Relaxed crystal structures

Mg3Si4O10F2 (P-1), relaxed in r2SCAN:
{"group": "P-1", "cell": {"a": 5.274, "b": 5.274, "c": 9.573, "alpha": 95.71, "beta": 99.68, "gamma": 60.07}, "sites": [["Mg", "1a", 0, 0, 0], ["Mg", "2i", 0.6632, 0.6684, -0.0001], ["Si", "2i", 0.7494, 0.0112, 0.2896], ["Si", "2i", 0.4163, 0.6779, 0.2896], ["O", "2i", 0.3669, 0.6711, 0.116], ["O", "2i", 0.6995, 0.0047, 0.116], ["O", "2i", 0.0989, 0.8677, 0.3456], ["O", "2i", 0.6194, 0.8263, 0.3462], ["O", "2i", 0.5779, 0.3466, 0.3457], ["F", "2i", 0.029, 0.3371, 0.1017]]}

KNaMg2Si4O10F2 (C2), relaxed in r2SCAN:
{"group": "C2", "cell": {"a": 5.255, "b": 9.144, "c": 10.18, "beta": 99.33}, "sites": [["K", "2a", 0, 0.008, 0], ["Mg", "2b", 0, 0.4999, 0.5], ["Mg", "2b", 0, 0.8338, 0.5], ["Na", "2b", 0, 0.1629, 0.5], ["Si", "4c", 0.0746, 0.3427, 0.2257], ["Si", "4c", 0.0659, 0.673, 0.2257], ["O", "4c", 0.5446, 0.0078, 0.1598], ["O", "4c", 0.806, 0.2545, 0.1697], ["O", "4c", 0.8019, 0.7603, 0.1588], ["O", "4c", 0.1417, 0.3478, 0.383], ["O", "4c", 0.0985, 0.6675, 0.3832], ["F", "4c", 0.1495, 0.9826, 0.3923]]}

Li2Mg2Si4O11 (P-1), relaxed in r2SCAN:
{"group": "P-1", "cell": {"a": 6.881, "b": 7.4, "c": 8.646, "alpha": 99.35, "beta": 101.11, "gamma": 104.73}, "sites": [["Li", "2i", 0.1077, 0.2912, 0.1949], ["Li", "2i", 0.3626, 0.749, 0.8452], ["Mg", "2i", 0.1304, 0.8814, 0.6011], ["Mg", "2i", 0.382, 0.1194, 0.3906], ["Si", "2i", 0.0202, 0.7243, 0.2251], ["Si", "2i", 0.2608, 0.1071, 0.9691], ["Si", "2i", 0.2676, 0.4754, 0.5934], ["Si", "2i", 0.4586, 0.7245, 0.2327], ["O", "2i", 0.0838, 0.9108, 0.3697], ["O", "2i", 0.1006, 0.2381, 0.9425], ["O", "2i", 0.1196, 0.4606, 0.7248], ["O", "2i", 0.1747, 0.3051, 0.4345], ["O", "2i", 0.1779, 0.9046, 0.8417], ["O", "2i", 0.2086, 0.6511, 0.181], ["O", "2i", 0.3188, 0.1149, 0.1569], ["O", "2i", 0.3164, 0.6954, 0.581], ["O", "2i", 0.4364, 0.0845, 0.627], ["O", "2i", 0.4757, 0.2408, 0.9342], ["O", "2i", 0.4806, 0.4537, 0.7043]]}

CaMgSi2O6 (C2/c), relaxed in HSEsol:
{"group": "C2/c", "cell": {"a": 9.703, "b": 8.851, "c": 5.23, "beta": 106.06}, "sites": [["Ca", "4e", 0, 0.2, 0.25], ["Mg", "4e", 0, 0.5911, 0.25], ["Si", "8f", 0.2135, 0.0936, 0.7688], ["O", "8f", 0.1154, 0.412, 0.1426], ["O", "8f", 0.1381, 0.2511, 0.6794], ["O", "8f", 0.1491, 0.017, 0.0019]]}

Na3Mg4InSi8O22F2 (P1), relaxed in r2SCAN:
{"group": "P1", "cell": {"a": 5.297, "b": 9.837, "c": 10.291, "alpha": 61.38, "beta": 83.61, "gamma": 76.56}, "sites": [["Na", "1a", 0, 0, 0], ["Na", "1a", 0.0017, 0.549, 0.8996], ["Na", "1a", 0.5329, 0.7812, 0.407], ["Mg", "1a", 0.0006, 0.1922, 0.6132], ["Mg", "1a", 0.0011, 0.3676, 0.2613], ["Mg", "1a", 0.5005, 0.281, 0.4353], ["Mg", "1a", 0.5014, 0.459, 0.0786], ["In", "1a", 0.501, 0.0971, 0.8031], ["Si", "1a", 0.2136, 0.4793, 0.609], ["Si", "1a", 0.2077, 0.6439, 0.272], ["Si", "1a", 0.2968, 0.1611, 0.1049], ["Si", "1a", 0.2904, 0.8162, 0.7831], ["Si", "1a", 0.7104, 0.3989, 0.7822], ["Si", "1a", 0.7044, 0.731, 0.1041], ["Si", "1a", 0.793, 0.081, 0.2725], ["Si", "1a", 0.7874, 0.9089, 0.6098], ["O", "1a", 0.0831, 0.0501, 0.208], ["O", "1a", 0.072, 0.8134, 0.6804], ["O", "1a", 0.2176, 0.6229, 0.4397], ["O", "1a", 0.2169, 0.9919, 0.7731], ["O", "1a", 0.2313, 0.3245, 0.1117], ["O", "1a", 0.2823, 0.4761, 0.2732], ["O", "1a", 0.2848, 0.3104, 0.607], ["O", "1a", 0.2856, 0.1698, 0.9469], ["O", "1a", 0.2952, 0.6691, 0.9412], ["O", "1a", 0.417, 0.7569, 0.1829], ["O", "1a", 0.4286, 0.4976, 0.6962], ["O", "1a", 0.571, 0.804, 0.6962], ["O", "1a", 0.5828, 0.0557, 0.1851], ["O", "1a", 0.7081, 0.3887, 0.9396], ["O", "1a", 0.7191, 0.8811, 0.9472], ["O", "1a", 0.7163, 0.0804, 0.607], ["O", "1a", 0.7185, 0.2479, 0.2735], ["O", "1a", 0.7715, 0.5607, 0.1114], ["O", "1a", 0.7845, 0.2332, 0.7725], ["O", "1a", 0.7877, 0.9339, 0.4407], ["O", "1a", 0.926, 0.5062, 0.6762], ["O", "1a", 0.9137, 0.7372, 0.2114], ["F", "1a", 0.2099, 0.1778, 0.4415], ["F", "1a", 0.7902, 0.3793, 0.4411]]}
